Relaxed point defects in N7Mg3Li15 (P3m1)

Each is one defect in a periodic cell, named by the atoms that it adds and removes. Nearby atoms may have rearranged, and its site needn't be the most stable one. Unless it was free, the lattice is the bulk crystal's, which may come from another functional.

N in place of one Mg atom (Li105Mg20N50, charge -4, atomic moments summing to 0.8 μB), loosely relaxed in r2SCAN:
175
Lattice="-7.0383 -6.0953 0 -8.7978 3.0477 0 0 0 -21.1791" pbc="T T T"
Mg -7.01 -4.059 -20.558
Mg -12.298 -0.993 -20.553
Mg -8.791 -1.025 -20.557
Mg -1.772 -0.979 -20.559
Mg -7.052 2.016 -20.561
Mg -10.575 -4.05 -20.549
Mg -5.272 -1.006 -20.52
Li -7.039 -6.085 -19.153
Li -8.773 -3.082 -19.138
Li -12.369 -3.035 -19.134
Li -5.198 -3.036 -19.075
Li -7.071 -0.06 -19.075
Li -10.524 0.051 -19.134
Li -3.557 0.076 -19.069
N -7.032 -4.091 -18.457
N -1.721 -0.979 -18.454
N -7.078 2.059 -18.462
N -10.621 -4.042 -18.407
N -8.771 -1.066 -18.414
N -12.276 -0.955 -18.409
N -5.271 -1.002 -18.333
Mg -10.557 -2.019 -17.765
Mg -8.759 -5.092 -17.654
Mg -14.121 -2.042 -17.651
Mg -8.791 1.072 -17.652
Mg -7.008 -2.186 -17.62
Mg -3.378 -1.915 -17.615
Mg -5.438 1.094 -17.615
Li -10.583 -4.05 -16.374
Li -12.3 -0.99 -16.381
Li -8.788 -1.023 -16.384
Li -5.273 -1.003 -16.316
N -9.035 -4.925 -15.621
N -10.561 -2.019 -15.587
N -13.839 -1.885 -15.619
N -8.802 0.749 -15.622
Li -7.032 -4.737 -15.452
N -7.007 -2.039 -15.49
N -3.509 -1.98 -15.479
Li -1.193 -0.664 -15.471
N -5.308 1.016 -15.471
Li -7.639 2.377 -15.446
Mg -12.283 -3.028 -14.975
Mg -8.821 -3.003 -14.979
Mg -10.573 -0.026 -14.971
Mg -5.228 -3.013 -14.908
Mg -7.041 -0.043 -14.906
Mg -3.556 0.049 -14.891
N -0.011 -0.002 -13.852
Li -8.684 -5.099 -13.713
Li -14.205 -2.067 -13.71
Li -8.799 1.136 -13.735
Li -7.051 -2.184 -13.509
Li -10.55 -2.042 -13.533
Li -3.398 -1.975 -13.483
Li -5.395 1.129 -13.478
Li -7.047 -4.361 -12.55
Li -10.465 -4.138 -12.561
N -8.796 -2.974 -12.603
N -5.343 -3.031 -12.605
Li -12.446 -1.038 -12.6
Li -5.272 -1.004 -12.596
Li -8.771 -0.902 -12.619
Li -1.466 -0.844 -12.613
N -10.59 -0.011 -12.57
N -7.022 0.074 -12.557
Li -7.3 2.214 -12.59
N -12.277 -3.065 -12.541
N -3.464 -0.046 -12.538
N -7.016 -6.057 -11.526
Li -7.068 -2.211 -11.494
Li -10.603 -1.975 -11.531
Li -3.234 -1.934 -11.462
Li -5.492 1.105 -11.448
Li -8.758 1.123 -11.279
Li -8.738 -5.296 -11.148
Li -14.163 -2.152 -11.138
Li -5.137 -2.866 -10.598
Li -12.158 -3.067 -10.463
Li -8.915 -2.999 -10.545
Li -7.071 -0.173 -10.492
Li -3.74 -0.013 -10.496
Li -10.482 -0.085 -10.435
Li -8.881 2.806 -9.801
Li -7.017 -4.199 -9.703
N -10.57 -2.075 -9.442
N -7.034 -2.126 -9.428
N -3.552 -2.043 -9.412
N -5.289 0.982 -9.367
Li -7.034 1.991 -9.409
Li -10.537 -4.103 -9.275
Li -8.787 -1.136 -9.304
Li -5.321 -1.057 -9.27
Li -1.84 -1.085 -9.287
Li -12.332 -1.029 -9.334
N -8.821 0.832 -9.236
N -8.821 -5.125 -9.112
N -14.037 -2.074 -9.103
Li -5.431 -3.204 -8.374
Li -8.597 -3.222 -8.313
Li -12.414 -3.074 -8.278
Li -3.492 -0.019 -8.267
Li -7.104 0.06 -8.268
Li -10.489 -0.067 -8.24
Li -6.988 -5.721 -7.948
Li -10.519 -2.184 -7.356
Li -3.616 -2.143 -7.351
Li -6.996 -2.029 -7.296
Li -5.252 0.997 -7.279
Li -8.824 1.094 -7.282
Li -8.952 -5.047 -7.148
Li -13.884 -1.944 -7.144
Li -8.791 -0.979 -6.269
N -12.3 -3.049 -6.215
N -8.796 -3.027 -6.236
N -5.267 -3.044 -6.247
Li -5.27 -1.016 -6.176
Li -1.789 -1.021 -6.218
N -10.552 0.019 -6.217
N -7.018 0.004 -6.231
N -3.539 0.011 -6.2
Li -7.035 2.043 -6.196
Li -10.574 -4.056 -6.072
Li -7.035 -4.041 -6.119
Li -12.249 -1.011 -6.116
N -0.014 0.002 -6.067
Li -10.482 -1.978 -5.144
Li -7.081 -1.985 -5.118
Li -3.502 -1.987 -5.139
Li -8.812 1.038 -5.107
Li -5.31 1.005 -5.11
Li -8.734 -5.164 -5.035
Li -14.117 -2.073 -5.034
Li -5.272 -3.003 -4.15
Li -8.806 -3.064 -4.132
Li -12.257 -3.038 -4.139
Li -10.565 0.027 -4.126
Li -7.047 0.015 -4.119
Li -3.553 0.01 -4.11
Li -8.785 2.995 -4.054
N -8.793 -5.074 -3.074
N -14.067 -2.029 -3.074
N -10.555 -2.027 -3.138
N -7.041 -2.031 -3.126
N -3.518 -2.027 -3.128
N -8.79 1.013 -3.1
N -5.269 1.018 -3.112
Li -10.549 -4.057 -2.981
Li -7.028 -4.062 -3.022
Li -12.318 -1.012 -3.027
Li -8.806 -1.018 -3.032
Li -5.287 -1.015 -2.986
Li -1.767 -1.014 -2.984
Li -7.017 2.032 -2.993
Li -7.031 -6.068 -1.959
Li -5.271 -3.076 -1.979
Li -12.33 -3.033 -1.982
Li -8.76 -3.036 -1.98
Li -10.557 -0.004 -1.979
Li -7.073 0.004 -1.969
Li -3.511 0.019 -1.966
Li -8.792 -5.05 -0.868
Li -14.056 -2.042 -0.86
Li -10.551 -2.036 -0.889
Li -7.009 -2.014 -0.864
Li -3.538 -2.023 -0.872
Li -8.823 1.024 -0.87
Li -5.278 1.003 -0.875
N -7.035 -6.087 -0.06
N -12.319 -3.033 -0.049
N -8.798 -3.046 -0.05
N -5.261 -3.027 -0.038
N -10.546 0.014 -0.05
N -7.032 -0.011 -0.037
N -3.535 0.018 -0.034

Li in place of one N atom (Li106Mg21N48, charge +4), loosely relaxed in r2SCAN:
175
Lattice="-7.0383 -6.0953 0 -8.7978 3.0477 0 0 0 -21.1791" pbc="T T T"
N -8.804 -3.035 -21.174
N -5.295 -3.026 -21.176
N -10.564 0.004 -21.16
N -3.503 0.005 -21.177
Mg -7.039 -4.058 -20.487
Mg -10.584 -4.042 -20.513
Mg -12.35 -1.026 -20.496
Mg -8.789 -1.011 -20.474
Mg -5.3 -1.003 -20.496
Mg -1.751 -0.999 -20.495
Mg -7.037 2.05 -20.373
Li -8.816 -3.05 -19.082
Li -5.284 -3.038 -19.076
Li -10.57 0.008 -19.089
Li -3.524 0.019 -19.093
Li -7.063 -6.069 -19.037
Li -12.302 -3.024 -19.035
Li -7.036 -0.009 -19.041
N -7.051 -4.06 -18.336
N -10.577 -4.04 -18.343
N -12.324 -1.011 -18.338
N -8.79 -1.003 -18.332
N -5.289 -1.008 -18.34
N -1.763 -0.997 -18.34
N -7.044 2.043 -18.299
Mg -8.821 -5.061 -17.667
Mg -14.086 -2.017 -17.661
Mg -10.55 -2.008 -17.67
Mg -7.046 -2.035 -17.668
Mg -3.524 -2.017 -17.678
Mg -8.812 1.024 -17.662
Mg -5.281 1.021 -17.663
Li -7.053 -4.058 -16.26
Li -10.572 -4.039 -16.261
Li -12.32 -1.004 -16.265
Li -8.795 -1.005 -16.258
Li -5.286 -1.011 -16.266
Li -1.771 -1.001 -16.267
Li -7.043 2.039 -16.261
N -8.811 -5.064 -15.495
N -14.088 -2.018 -15.491
N -10.564 -2.019 -15.49
N -7.044 -2.023 -15.492
N -3.527 -2.02 -15.496
N -8.805 1.024 -15.492
N -5.285 1.031 -15.488
Mg -7.05 -6.089 -14.859
Mg -8.804 -3.035 -14.853
Mg -5.285 -3.036 -14.853
Mg -10.565 0.016 -14.857
Mg -7.044 0.009 -14.85
Mg -3.528 0.012 -14.855
Mg -12.33 -3.03 -14.848
Li -8.795 -5.072 -13.496
Li -14.098 -2.021 -13.493
Li -10.559 -2.013 -13.494
Li -7.046 -2.029 -13.493
Li -3.523 -2.017 -13.493
Li -8.81 1.027 -13.492
Li -5.288 1.024 -13.492
N -7.049 -6.086 -12.594
Li -10.569 -4.051 -12.59
Li -7.043 -4.053 -12.561
N -12.33 -3.036 -12.568
N -8.809 -3.04 -12.573
N -5.285 -3.038 -12.569
Li -12.321 -1.004 -12.584
Li -8.803 -1.006 -12.572
Li -5.285 -1.005 -12.576
Li -1.771 -1.002 -12.57
N -10.565 0.012 -12.572
N -7.048 0.008 -12.571
N -3.53 0.014 -12.572
Li -7.048 2.038 -12.577
Li -8.835 -5.051 -11.429
Li -14.043 -2.035 -11.426
Li -10.565 -2.041 -11.432
Li -7.04 -2.017 -11.428
Li -3.536 -2.037 -11.422
Li -8.819 1.014 -11.42
Li -5.285 1.022 -11.43
Li -7.054 -6.067 -10.592
Li -12.294 -3.06 -10.5
Li -5.299 -3.051 -10.51
Li -8.795 -3.013 -10.506
Li -10.585 -0.02 -10.512
Li -7.05 0.01 -10.517
Li -3.535 0 -10.513
Li -5.296 -1.015 -9.451
N -8.784 -5.096 -9.395
Li -10.545 -4.076 -9.42
Li -7.052 -4.054 -9.391
N -14.101 -2.035 -9.391
N -10.564 -2.036 -9.417
N -7.05 -2.02 -9.406
N -3.54 -2.039 -9.395
Li -12.337 -1.028 -9.416
Li -8.817 -1.003 -9.411
Li -1.777 -1.023 -9.412
N -8.798 1.036 -9.385
N -5.273 1.012 -9.409
Li -7.03 2.034 -9.41
Li -8.799 3.028 -8.535
Li -12.293 -3.098 -8.351
Li -8.778 -3.022 -8.352
Li -5.326 -2.992 -8.368
Li -3.555 -0.072 -8.366
Li -10.631 0.04 -8.361
Li -7.016 0.019 -8.374
Li -9.026 -4.987 -7.4
Li -10.539 -1.988 -7.381
Li -7.039 -1.977 -7.365
Li -13.841 -1.877 -7.402
Li -8.823 0.73 -7.373
Li -5.268 0.961 -7.371
Li -3.589 -2.054 -7.337
Li -10.685 -4 -6.333
N -8.845 -3.138 -6.276
N -5.262 -3.067 -6.26
N -12.382 -2.993 -6.28
Li -5.29 -0.982 -6.255
N -10.474 -0.005 -6.287
N -7.088 -0.019 -6.274
N -3.551 0.05 -6.278
Li -7.045 -3.9 -6.179
Li -8.793 -1.145 -6.204
Li -12.176 -0.975 -6.235
Li -6.921 1.952 -6.231
Li -1.983 -1.126 -6.098
Li -9.132 -4.905 -5.124
Li -10.488 -2.154 -5.081
Li -13.788 -1.864 -5.13
Li -6.971 -1.924 -5.1
Li -8.85 0.739 -5.079
Li -5.211 1.026 -5.101
Li -3.781 -2.135 -5.041
Li -8.634 -3.081 -4.061
Li -12.29 -3.033 -4.061
Li -10.703 -0.109 -4.128
Li -3.542 -0.08 -4.107
Li -7.004 0.001 -4.084
Li -7.092 -5.853 -3.968
Li -5.481 -3.125 -4.002
Li -7.118 2.066 -3.469
N -8.798 -5.126 -3.177
N -14.135 -2.053 -3.195
Li -1.748 -1.071 -3.217
N -10.575 -2.049 -3.099
N -7.044 -2 -3.094
N -3.539 -2.021 -3.102
N -8.789 1.039 -3.142
N -5.354 1.084 -3.106
Li -10.536 -4.139 -3.038
Li -8.852 -0.998 -3.04
Li -5.274 -0.943 -2.992
Li -12.391 -1.009 -2.912
Li -7.064 -4.048 -2.712
Li -12.02 -3.024 -1.963
Li -7.095 -0.114 -1.973
Li -8.939 -2.93 -1.927
Li -5.23 -2.809 -1.908
Li -3.337 -0.127 -1.939
Li -0.19 -0.149 -1.936
Li -10.582 0.092 -1.949
Li -6.804 2.082 -1.47
Li -8.814 -5.02 -0.772
Li -7.077 -2.053 -0.806
Li -14.116 -1.907 -0.828
Li -10.538 -1.921 -0.762
Li -5.142 0.893 -0.84
Li -3.493 -2.029 -0.725
Li -8.83 0.966 -0.718
N -12.383 -3.065 -0.063
N -15.795 -3.057 -0.022
N -7.042 0.069 -0.027

Li in place of one N atom (Li106Mg21N48, charge -4), loosely relaxed in r2SCAN:
175
Lattice="-7.0383 -6.0953 0 -8.7978 3.0477 0 0 0 -21.1791" pbc="T T T"
N -7.005 -6.063 -21.175
Mg -10.532 -4.033 -20.577
Mg -7.005 -4.027 -20.569
Mg -12.276 -0.982 -20.582
Mg -8.759 -0.984 -20.583
Mg -5.242 -0.985 -20.585
Mg -1.726 -0.983 -20.569
Mg -7.009 2.061 -20.568
Li -12.276 -3.01 -19.162
Li -8.759 -3.007 -19.167
Li -5.228 -3.003 -19.166
Li -10.51 0.028 -19.17
Li -6.995 0.033 -19.166
Li -3.484 0.033 -19.159
Li -7.004 -6.054 -19.149
N -10.521 -4.021 -18.422
N -6.996 -4.022 -18.417
N -12.264 -0.965 -18.431
N -8.75 -0.981 -18.426
N -5.226 -0.97 -18.415
N -1.712 -0.975 -18.408
N -6.99 2.073 -18.412
Mg -8.767 -5.028 -17.751
Mg -14.018 -1.975 -17.755
Mg -10.514 -1.992 -17.752
Mg -6.981 -1.989 -17.757
Mg -8.745 1.052 -17.759
Mg -3.462 -1.99 -17.749
Mg -5.23 1.062 -17.741
Li -8.731 -0.955 -16.354
Li -10.514 -4.023 -16.316
Li -7.006 -4.013 -16.345
Li -12.253 -0.969 -16.332
Li -5.195 -0.964 -16.327
Li -1.694 -0.968 -16.328
Li -6.988 2.086 -16.336
N -13.998 -1.961 -15.654
N -8.766 -4.992 -15.631
N -10.513 -1.961 -15.64
N -6.985 -1.972 -15.644
N -3.433 -1.988 -15.617
N -8.724 1.033 -15.639
N -5.199 1.054 -15.605
Mg -6.965 -6.017 -14.92
Mg -12.268 -2.983 -14.907
Mg -5.248 -3.004 -14.937
Mg -8.759 -2.948 -14.933
Mg -10.47 0.045 -14.903
Mg -3.412 0.036 -14.858
Mg -6.951 0.057 -14.921
Li -3.482 -2.153 -13.581
Li -6.997 -1.939 -13.564
Li -10.532 -1.975 -13.533
Li -8.651 1.015 -13.49
Li -5.157 1.109 -13.531
Li -8.743 -4.86 -13.424
Li -13.887 -1.888 -13.349
N -12.114 -3.029 -12.807
N -8.76 -2.83 -12.827
N -5.166 -2.849 -12.845
N -6.933 -0.011 -12.766
Li -1.821 -1.055 -12.677
Li -5.214 -0.961 -12.727
N -10.545 0.018 -12.706
N -3.471 0.052 -12.67
Li -8.769 -0.933 -12.628
Li -10.438 -4 -12.543
Li -6.925 -3.741 -12.471
Li -6.778 1.988 -12.475
Li -12.3 -1.023 -12.372
Li -6.955 -5.974 -12.107
Li -3.501 -1.854 -11.454
Li -10.446 -2.071 -11.356
Li -7.008 -1.669 -11.306
Li -4.937 0.788 -11.329
Li -9.125 0.865 -11.153
Li -2.054 0.646 -11.015
Li -8.517 -3.225 -10.812
Li -12.241 -3.152 -10.658
Li -5.267 -3.011 -10.725
Li -14.307 -2.265 -10.632
Li -7.034 0.465 -10.622
Li -10.868 -0.104 -10.3
Li -3.665 -0.247 -9.868
Li -9.074 2.697 -9.826
Li -7.158 -4.254 -9.451
N -3.71 -2.216 -9.407
Li -8.894 -1.194 -9.436
Li -10.618 -4.119 -9.342
N -7.186 -2.195 -9.326
N -10.719 -2.12 -9.316
Li -12.51 -1.155 -9.291
Li -5.475 -1.171 -9.272
N -5.344 0.843 -9.298
N -8.952 0.739 -9.152
Li -7.118 1.966 -9.198
Li -1.932 -1.243 -9.062
N -9.016 -5.331 -8.983
N -14.235 -2.195 -8.818
Li -8.843 -3.172 -8.374
Li -7.252 -0.185 -8.351
Li -5.501 -3.267 -8.336
Li -12.435 -3.06 -8.238
Li -10.488 -0.254 -8.145
Li -3.591 0.17 -7.898
Li -7.013 -5.919 -7.84
Li -3.695 -2.24 -7.392
Li -10.618 -2.252 -7.254
Li -7.141 -2.174 -7.275
Li -5.562 0.975 -7.296
Li -8.817 0.94 -7.217
Li -8.859 -4.992 -7.072
Li -13.96 -1.977 -6.989
N -8.83 -3.056 -6.171
Li -8.833 -1.033 -6.189
Li -5.315 -1.031 -6.205
Li -1.822 -1.033 -6.225
N -7.081 0.004 -6.175
Li -10.616 -4.1 -6.058
N -12.329 -3.05 -6.095
N -5.3 -3.048 -6.141
Li -12.289 -1.01 -6.075
N -10.579 -0.006 -6.13
Li -7.097 2.051 -6.089
Li -7.061 -4.075 -6.047
N -3.562 0.003 -5.989
N -0.06 -0.002 -5.929
Li -10.55 -2.017 -5.075
Li -7.047 -1.978 -5.095
Li -3.532 -1.956 -5.133
Li -5.268 0.972 -5.088
Li -8.883 1.051 -5.054
Li -8.817 -5.231 -4.956
Li -14.129 -2.054 -4.923
Li -12.293 -3.09 -4.094
Li -8.793 -3.076 -4.139
Li -5.265 -2.963 -4.119
Li -10.621 0.024 -4.107
Li -7.064 0.043 -4.124
Li -3.597 -0.036 -4.026
Li -8.813 2.995 -3.985
N -7.043 -2.023 -3.064
N -8.79 -5.074 -2.968
Li -10.548 -4.058 -2.988
Li -7.028 -4.049 -3.005
N -14.073 -2.03 -2.966
N -10.558 -2.03 -3.046
N -3.53 -2.03 -3.047
Li -12.321 -1.017 -3.01
Li -8.807 -1.02 -3.047
Li -5.303 -1.004 -2.954
Li -1.771 -1.02 -2.955
N -8.797 1.014 -3.016
N -5.279 1.025 -3.032
Li -7.03 2.036 -2.949
Li -5.247 -3.071 -1.976
Li -12.307 -3.01 -1.966
Li -8.777 -3.037 -1.984
Li -10.517 -0.012 -1.975
Li -7.071 0.007 -1.979
Li -7.027 -6.032 -1.917
Li -3.489 0.047 -1.937
Li -8.78 -5.04 -0.878
Li -14.045 -2.015 -0.877
Li -10.529 -2.023 -0.905
Li -7.009 -2.021 -0.915
Li -3.494 -2.018 -0.92
Li -8.785 1.045 -0.9
Li -5.281 1.038 -0.915
N -12.287 -3.018 -0.02
N -8.767 -3.016 -0.028
N -5.245 -3.017 -0.025
N -10.521 0.033 -0.029
N -7.002 0.03 -0.029
N -3.487 0.029 -0.012

Li in place of one N atom (Li106Mg21N48, charge +3, atomic moments summing to 0.4 μB), loosely relaxed in r2SCAN:
175
Lattice="-7.0383 -6.0953 0 -8.7978 3.0477 0 0 0 -21.1791" pbc="T T T"
N -8.803 -3.034 -21.175
N -10.563 0.004 -21.164
Mg -7.038 -4.061 -20.507
Mg -10.578 -4.045 -20.532
Mg -12.345 -1.025 -20.521
Mg -8.787 -1.007 -20.493
Mg -5.297 -1.004 -20.518
Mg -1.747 -0.997 -20.513
Mg -7.042 2.05 -20.392
Li -7.068 -6.071 -19.058
Li -8.813 -3.05 -19.099
Li -12.297 -3.027 -19.056
Li -5.284 -3.033 -19.094
Li -10.572 0.006 -19.106
Li -7.038 -0.01 -19.059
Li -3.522 0.013 -19.109
N -7.048 -4.06 -18.338
N -10.572 -4.045 -18.345
N -12.326 -1.012 -18.345
N -8.792 -1.005 -18.332
N -5.292 -1.003 -18.342
N -1.764 -1.001 -18.339
N -7.041 2.043 -18.302
Mg -8.816 -5.065 -17.681
Mg -14.085 -2.018 -17.673
Mg -10.555 -2.011 -17.684
Mg -7.044 -2.034 -17.681
Mg -3.526 -2.019 -17.695
Mg -8.809 1.025 -17.677
Mg -5.28 1.025 -17.673
Li -7.051 -4.061 -16.268
Li -10.572 -4.04 -16.268
Li -12.321 -1.006 -16.275
Li -8.794 -1.005 -16.265
Li -5.286 -1.013 -16.273
Li -1.771 -1.001 -16.273
Li -7.041 2.039 -16.267
N -8.812 -5.063 -15.497
N -14.087 -2.019 -15.492
N -10.563 -2.018 -15.494
N -7.044 -2.024 -15.494
N -3.526 -2.022 -15.499
N -8.804 1.025 -15.494
N -5.283 1.028 -15.489
Mg -7.051 -6.087 -14.856
Mg -5.284 -3.037 -14.851
Mg -10.563 0.016 -14.854
Mg -3.527 0.01 -14.852
Mg -12.328 -3.031 -14.849
Mg -8.804 -3.036 -14.849
Mg -7.044 0.008 -14.848
Li -8.797 -5.073 -13.492
Li -14.095 -2.022 -13.49
Li -10.56 -2.014 -13.493
Li -7.045 -2.028 -13.489
Li -3.523 -2.018 -13.49
Li -8.809 1.027 -13.49
Li -5.288 1.024 -13.489
N -7.048 -6.086 -12.593
Li -10.568 -4.052 -12.58
Li -7.043 -4.054 -12.553
N -12.328 -3.036 -12.572
N -8.809 -3.039 -12.573
N -5.285 -3.038 -12.57
Li -12.321 -1.004 -12.574
Li -8.803 -1.006 -12.565
Li -5.284 -1.006 -12.566
Li -1.771 -1.003 -12.56
N -10.566 0.011 -12.573
N -7.048 0.008 -12.571
N -3.53 0.014 -12.572
Li -7.048 2.039 -12.566
Li -8.829 -5.052 -11.419
Li -14.049 -2.033 -11.418
Li -10.565 -2.039 -11.426
Li -7.041 -2.018 -11.417
Li -3.536 -2.036 -11.411
Li -8.818 1.015 -11.412
Li -5.284 1.022 -11.42
Li -7.05 -6.069 -10.564
Li -12.299 -3.053 -10.487
Li -5.298 -3.055 -10.493
Li -8.801 -3.018 -10.489
Li -10.58 -0.019 -10.497
Li -7.052 0.011 -10.499
Li -3.531 0.004 -10.496
N -8.789 -5.09 -9.4
Li -10.549 -4.073 -9.402
Li -7.05 -4.055 -9.381
N -14.097 -2.033 -9.4
N -10.565 -2.034 -9.419
N -7.049 -2.021 -9.404
N -3.537 -2.035 -9.394
Li -12.338 -1.026 -9.4
Li -8.816 -1.002 -9.394
Li -5.295 -1.013 -9.432
Li -1.775 -1.02 -9.402
N -8.8 1.033 -9.392
N -5.277 1.013 -9.409
Li -7.034 2.036 -9.401
Li -8.801 3.032 -8.483
Li -7.021 0.016 -8.352
Li -12.3 -3.091 -8.334
Li -8.781 -3.022 -8.335
Li -5.317 -2.989 -8.343
Li -3.554 -0.062 -8.345
Li -10.629 0.038 -8.344
Li -8.998 -4.994 -7.384
Li -10.543 -1.991 -7.363
Li -13.875 -1.893 -7.386
Li -8.828 0.767 -7.361
Li -5.277 0.968 -7.35
Li -7.045 -1.987 -7.346
Li -3.573 -2.045 -7.312
Li -10.675 -4.006 -6.318
N -8.844 -3.12 -6.278
N -5.262 -3.062 -6.26
N -12.378 -2.999 -6.283
N -10.495 0.001 -6.285
N -7.08 -0.013 -6.274
N -3.55 0.045 -6.278
Li -7.048 -3.932 -6.177
Li -8.8 -1.123 -6.205
Li -12.196 -0.983 -6.232
Li -5.294 -0.993 -6.242
Li -6.952 1.968 -6.23
Li -1.944 -1.1 -6.111
Li -9.113 -4.914 -5.116
Li -10.489 -2.141 -5.089
Li -3.745 -2.123 -5.053
Li -13.811 -1.878 -5.123
Li -6.99 -1.939 -5.107
Li -8.849 0.763 -5.069
Li -5.226 1.022 -5.108
Li -8.655 -3.071 -4.064
Li -12.28 -3.033 -4.071
Li -10.696 -0.101 -4.13
Li -3.545 -0.071 -4.106
Li -7.005 -0.007 -4.086
Li -7.091 -5.871 -3.993
Li -5.461 -3.11 -4.02
Li -7.108 2.066 -3.461
N -8.8 -5.123 -3.169
N -14.125 -2.052 -3.179
Li -1.75 -1.07 -3.196
N -10.575 -2.046 -3.102
N -7.046 -2.005 -3.103
N -3.536 -2.021 -3.102
N -8.783 1.039 -3.131
N -5.352 1.079 -3.113
Li -10.54 -4.134 -3.03
Li -8.849 -0.999 -3.038
Li -5.276 -0.951 -2.991
Li -12.388 -1.009 -2.932
Li -7.057 -4.053 -2.755
Li -12.048 -3.006 -1.97
Li -7.1 -0.116 -1.979
Li -10.587 0.079 -1.953
Li -8.925 -2.947 -1.934
Li -5.231 -2.841 -1.918
Li -3.348 -0.121 -1.943
Li -0.183 -0.13 -1.945
Li -6.822 2.073 -1.472
Li -8.812 -5.024 -0.793
Li -7.074 -2.062 -0.819
Li -14.115 -1.914 -0.848
Li -10.536 -1.931 -0.775
Li -5.145 0.9 -0.846
Li -3.498 -2.033 -0.739
Li -8.833 0.963 -0.743
N -12.377 -3.069 -0.057
N -15.795 -3.058 -0.023
N -5.294 -3.028 0.001
N -3.504 0.003 0.002
N -7.04 0.065 -0.028
